Relaxed structures: Fm-3m Cu(110) on I-42d ZnSnSb2(110)

6 cells of Cu(110) on 1 of ZnSnSb2(110), with [1-14] along [1-11]; the film is strained by +2.0% and +1.7% in the plane and −1.1% along its normal. The learned potential PET-MAD placed the film on the substrate, for up to three pairs of terminations. DFT then relaxed up to 6 Å on each side of the interface, with the rest of the substrate held and the rest of the film rigid, and the same atoms of each slab alone.

The interface (Cu60Sb20Sn10Zn10), relaxed in r2SCAN+rVV10:
100
Lattice="7.7172 0 0 -2.595 7.2678 0 0 0 46.08" pbc="T T F"
Sb -1.461 6.548 6.611
Sb 3.665 2.76 6.652
Zn 3.426 0.208 7.413
Sn 6.096 3.931 7.406
Sb 2.646 6.464 8.998
Zn -2.51 7.201 8.959
Sn 2.552 3.642 9.095
Sb -0.058 2.574 9.258
Sb -1.382 6.269 11.189
Sn 3.859 0 11.326
Zn -1.298 3.634 11.326
Sb 3.919 2.823 11.445
Sb 0.06 2.823 13.43
Sn 0 0 13.549
Zn 2.561 3.634 13.549
Sb 2.484 6.262 13.668
Sb 3.782 2.628 15.653
Zn 3.859 0 15.772
Sn -1.298 3.634 15.772
Sb -1.238 6.457 15.891
Sb 2.621 6.457 17.876
Zn 0 0 17.995
Sn 2.561 3.634 17.995
Sb -0.077 2.628 18.114
Sb -1.375 6.262 20.099
Sn 3.859 0 20.217
Zn -1.298 3.634 20.217
Sb 3.919 2.823 20.336
Sb 0.07 2.806 22.265
Zn 2.532 3.652 22.385
Sn -2.584 7.262 22.444
Sb 2.497 6.259 22.541
Sb 3.752 2.618 24.448
Zn 3.858 0.002 24.597
Sn 6.381 3.627 24.552
Sb -1.25 6.452 24.805
Sb 2.155 6.308 26.932
Sb -0.378 2.543 26.992
Sn 3.235 3.599 27.035
Zn -2.009 7.248 27.179
Cu 0.945 4.336 28.421
Cu 6.11 0.69 28.456
Cu 1.821 1.883 28.482
Cu 5.313 3.144 28.531
Cu 4.414 5.537 28.479
Cu 0.09 6.755 28.504
Cu 0.577 0.072 29.703
Cu 3.965 1.311 29.701
Cu 3.138 3.695 29.742
Cu -1.176 4.961 29.705
Cu 2.224 6.16 29.708
Cu -0.329 2.537 29.763
Cu 0.975 4.343 30.946
Cu 6.119 0.707 30.951
Cu 1.822 1.897 30.973
Cu 5.254 3.125 31.004
Cu 4.392 5.539 30.965
Cu 0.102 6.76 30.995
Cu 0.537 0.094 32.215
Cu 3.978 1.302 32.206
Cu -0.305 2.52 32.229
Cu 3.098 3.728 32.222
Cu -1.169 4.939 32.204
Cu 2.256 6.154 32.208
Cu 6.116 0.702 33.449
Cu 0.964 4.341 33.45
Cu 1.839 1.91 33.455
Cu 5.253 3.121 33.46
Cu 4.402 5.543 33.451
Cu 0.097 6.758 33.463
Cu 0.552 0.097 34.718
Cu 3.978 1.308 34.718
Cu -0.313 2.519 34.718
Cu 3.113 3.73 34.718
Cu -1.178 4.942 34.718
Cu 2.248 6.153 34.718
Cu 6.123 0.704 35.941
Cu 1.832 1.915 35.941
Cu 5.258 3.126 35.941
Cu 0.967 4.338 35.941
Cu 4.393 5.549 35.941
Cu 0.102 6.76 35.941
Cu 0.55 0.101 37.157
Cu 3.976 1.313 37.157
Cu -0.315 2.524 37.157
Cu 3.111 3.735 37.157
Cu -1.18 4.947 37.157
Cu 2.246 6.158 37.157
Cu 6.12 0.704 38.453
Cu 1.829 1.916 38.453
Cu 5.255 3.127 38.453
Cu 0.964 4.338 38.453
Cu 4.39 5.549 38.453
Cu 0.099 6.761 38.453
Cu 0.549 0.098 39.554
Cu 3.975 1.309 39.554
Cu -0.316 2.52 39.554
Cu 3.11 3.731 39.554
Cu -1.181 4.943 39.554
Cu 2.245 6.154 39.554

The strained slab of Fm-3m Cu(110) alone (Cu60), relaxed in r2SCAN+rVV10:
60
Lattice="7.7172 0 0 -2.595 7.2678 0 0 0 24" pbc="T T F"
Cu 6.116 0.705 6.485
Cu 1.825 1.916 6.485
Cu 5.252 3.127 6.485
Cu 0.96 4.339 6.485
Cu 4.386 5.549 6.485
Cu 0.096 6.762 6.485
Cu 0.545 0.098 7.583
Cu 3.971 1.31 7.584
Cu -0.32 2.521 7.584
Cu 3.106 3.732 7.584
Cu -1.185 4.944 7.584
Cu 2.241 6.155 7.584
Cu 6.118 0.703 8.884
Cu 1.826 1.913 8.884
Cu 5.253 3.125 8.884
Cu 0.962 4.336 8.884
Cu 4.387 5.547 8.884
Cu 0.097 6.758 8.884
Cu 0.546 0.095 10.11
Cu 3.972 1.307 10.11
Cu -0.319 2.518 10.11
Cu 3.107 3.729 10.11
Cu -1.184 4.941 10.11
Cu 2.242 6.153 10.11
Cu 6.118 0.702 11.358
Cu 1.827 1.913 11.358
Cu 5.253 3.124 11.358
Cu 0.962 4.336 11.358
Cu 4.388 5.547 11.358
Cu 0.097 6.758 11.358
Cu 0.546 0.097 12.618
Cu 3.972 1.308 12.618
Cu -0.319 2.519 12.618
Cu 3.107 3.731 12.618
Cu -1.184 4.942 12.618
Cu 2.242 6.153 12.618
Cu 6.117 0.704 13.841
Cu 1.826 1.915 13.841
Cu 5.252 3.127 13.841
Cu 0.961 4.338 13.841
Cu 4.387 5.549 13.841
Cu 0.096 6.76 13.841
Cu 0.544 0.102 15.057
Cu 3.97 1.313 15.057
Cu -0.321 2.524 15.057
Cu 3.105 3.735 15.057
Cu -1.186 4.947 15.057
Cu 2.24 6.158 15.057
Cu 6.114 0.705 16.353
Cu 1.823 1.916 16.353
Cu 5.249 3.127 16.353
Cu 0.958 4.338 16.353
Cu 4.384 5.55 16.353
Cu 0.093 6.761 16.353
Cu 0.543 0.098 17.454
Cu 3.969 1.309 17.454
Cu -0.322 2.52 17.454
Cu 3.104 3.731 17.454
Cu -1.187 4.943 17.454
Cu 2.239 6.154 17.454
